Relaxed point defects in MoTi5N6 (P4/mmm)

Each is one defect in a periodic cell, named by the atoms that it adds and removes. Nearby atoms may have rearranged, and its site needn't be the most stable one. Unless it was free, the lattice is the bulk crystal's, which may come from another functional.

One N vacancy (Mo8N47Ti40), relaxed in r2SCAN:
95
Lattice="6.0154 -6.0154 0 6.0154 6.0154 0 0 0 12.7304" pbc="T T T"
N 4.537 -4.512 0
Mo 6.156 -3.149 0
N 1.504 -1.479 0
N 4.512 -1.504 0
N 7.519 -1.529 0
Mo 6.033 0.018 0
Mo 9.005 0.018 0
Mo 0.141 0.141 0
Mo 2.867 0.141 0
N 4.486 1.504 0
N 7.519 1.504 0
Mo 2.867 2.867 0
Mo 6.033 2.99 0
Mo 9.005 2.99 0
N 4.512 4.512 0
Ti 4.511 -4.512 2.102
Ti 1.504 -1.505 2.102
Ti 4.512 -1.504 2.086
Ti 7.519 -1.503 2.102
Ti 1.504 1.504 2.067
Ti 4.513 1.504 2.102
Ti 7.519 1.504 2.118
Ti 4.512 4.512 2.086
N 6.019 -3.012 2.152
N 0.004 0.004 2.152
N 3.004 0.004 2.152
N 6.017 0.002 2.172
N 9.021 0.002 2.172
N 3.004 3.004 2.152
N 6.017 3.006 2.172
N 9.021 3.006 2.172
N 4.51 -4.512 4.238
N 1.504 -1.505 4.238
N 4.512 -1.504 4.234
N 7.519 -1.503 4.238
N 1.504 1.504 4.229
N 4.513 1.504 4.238
N 7.519 1.504 4.244
N 4.512 4.512 4.234
Ti 3.008 -3.008 4.27
Ti 6.013 -3.006 4.271
Ti 3.01 -0.002 4.271
Ti 6.016 0 4.27
Ti 9.023 0 4.27
Ti 3.01 3.01 4.271
Ti 6.016 3.008 4.27
Ti 6.013 6.013 4.271
Ti 4.521 -4.512 6.365
N 3.009 -3.006 6.365
N 6.018 -3.01 6.365
Ti 1.504 -1.494 6.365
Ti 4.512 -1.504 6.365
Ti 7.519 -1.513 6.365
N 0.002 0.002 6.365
N 3.006 0.002 6.365
N 6.014 -0.001 6.365
N 9.024 -0.001 6.365
Ti 1.504 1.504 6.365
Ti 4.502 1.504 6.365
Ti 7.519 1.504 6.365
N 3.006 3.006 6.365
N 6.014 3.009 6.365
Ti 4.512 4.512 6.365
N 4.51 -4.512 8.492
Ti 3.008 -3.008 8.461
Ti 6.013 -3.006 8.46
N 1.504 -1.505 8.492
N 4.512 -1.504 8.497
N 7.519 -1.503 8.492
Ti 3.01 -0.002 8.46
Ti 6.016 0 8.461
Ti 9.023 0 8.461
N 1.504 1.504 8.501
N 4.513 1.504 8.492
N 7.519 1.504 8.486
Ti 3.01 3.01 8.46
Ti 6.016 3.008 8.461
N 4.512 4.512 8.497
Ti 6.013 6.013 8.46
Ti 4.511 -4.512 10.629
N 6.019 -3.012 10.579
Ti 1.504 -1.505 10.629
Ti 4.512 -1.504 10.644
Ti 7.519 -1.503 10.629
N 0.004 0.004 10.579
N 3.004 0.004 10.579
N 6.017 0.002 10.558
N 9.021 0.002 10.558
Ti 4.513 1.504 10.629
Ti 7.519 1.504 10.612
N 3.004 3.004 10.579
N 6.017 3.006 10.558
N 9.021 3.006 10.558
Ti 4.512 4.512 10.644
Ti 1.504 1.504 10.663
